Relaxed surfaces of Au2Bi3 (P63/mmc)

Miller indices refer to the conventional cell with roughly a = 4.8 Å, c = 14.2 Å. A slab's termination, or an adsorbate's site, needn't be the most stable one. Unless it was free, the lattice is the bulk crystal's, which may come from another functional.

A (0001) slab (4 Au and 6 Bi atoms), relaxed in r2SCAN+rVV10:
10
Lattice="4.8151 0 0 -2.4075 4.17 0 0 0 25.8515" pbc="T T F"
Bi 0 2.78 7.171
Au 2.408 1.39 8.107
Bi 0 0 9.361
Au 2.408 1.39 11.072
Bi 0 2.78 11.79
Bi 2.408 1.39 14.062
Au 0 2.78 14.779
Bi 0 0 16.491
Au 0 2.78 17.745
Bi 2.408 1.39 18.68

A (10-14) slab (16 Au and 24 Bi atoms), relaxed in r2SCAN+rVV10:
40
Lattice="4.8151 0 0 0 21.4212 0 0 0 26.2233" pbc="T T F"
Bi 2.408 16.333 7.571
Au 2.408 1.263 7.806
Au 0 17.83 7.912
Bi 2.408 19.721 8.075
Bi 0 1.353 9.041
Bi 2.408 3.774 9.646
Au 0 19.931 9.884
Au 2.408 14.841 10.024
Bi 0 13.195 10.052
Bi 0 9.761 10.404
Bi 0 16.573 10.548
Bi 0 6.226 10.838
Au 2.408 8.024 10.872
Au 0 3.242 11.309
Bi 2.408 19.428 11.403
Bi 0 0.43 12.248
Au 2.408 16.739 12.409
Au 0 11.886 12.608
Bi 2.408 10.198 12.786
Bi 2.408 13.793 12.876
Bi 2.408 3.073 13.347
Bi 2.408 6.668 13.437
Au 0 4.98 13.616
Au 2.408 0.127 13.814
Bi 0 16.436 13.975
Bi 2.408 18.859 14.82
Au 0 13.624 14.914
Au 2.408 8.842 15.351
Bi 0 10.64 15.386
Bi 0 0.293 15.675
Bi 0 7.105 15.819
Au 2.408 2.025 16.2
Bi 0 3.671 16.171
Au 0 18.356 16.339
Bi 2.408 13.092 16.577
Bi 0 15.513 17.182
Bi 2.408 18.566 18.148
Au 0 20.457 18.311
Au 2.408 15.603 18.417
Bi 2.408 0.533 18.652

A (10-13) slab (16 Au and 24 Bi atoms), relaxed in r2SCAN+rVV10:
40
Lattice="4.8151 0 0 2.4075 18.3615 0 0 0 26.0429" pbc="T T F"
Bi 2.401 11.546 7.727
Bi 2.395 14.821 7.92
Au 4.806 4.174 7.998
Au 4.806 13.033 7.972
Bi 4.813 17.804 8.125
Bi 4.814 1.443 8.526
Bi 2.42 8.099 8.576
Au 4.826 6.657 9.225
Bi 2.399 4.631 9.332
Au 4.779 15.35 9.696
Au 2.398 1.54 10.26
Au 2.418 10.369 10.399
Bi 4.831 12.218 10.801
Bi 4.826 8.777 11.134
Bi 2.375 14.928 11.306
Bi 4.801 17.383 11.775
Bi 4.81 5.325 11.895
Bi 4.792 1.7 12.187
Au 2.395 3.596 12.187
Au 2.424 12.257 12.596
Au 2.391 17.258 13.447
Au 4.827 7.557 13.856
Bi 2.43 9.453 13.856
Bi 2.413 5.828 14.148
Bi 4.829 12.132 14.268
Bi 2.44 14.587 14.737
Bi 2.397 2.376 14.908
Bi 4.799 17.297 15.242
Au 4.805 0.784 15.644
Au 4.824 9.614 15.783
Au 4.851 14.165 16.347
Bi 4.824 6.522 16.711
Au 2.396 4.496 16.818
Bi 4.802 3.054 17.467
Bi 2.408 9.71 17.516
Bi 4.817 11.711 17.918
Au 2.417 6.979 18.045
Bi 2.42 14.694 18.123
Au 4.824 16.482 18.071
Bi 2.414 17.969 18.316
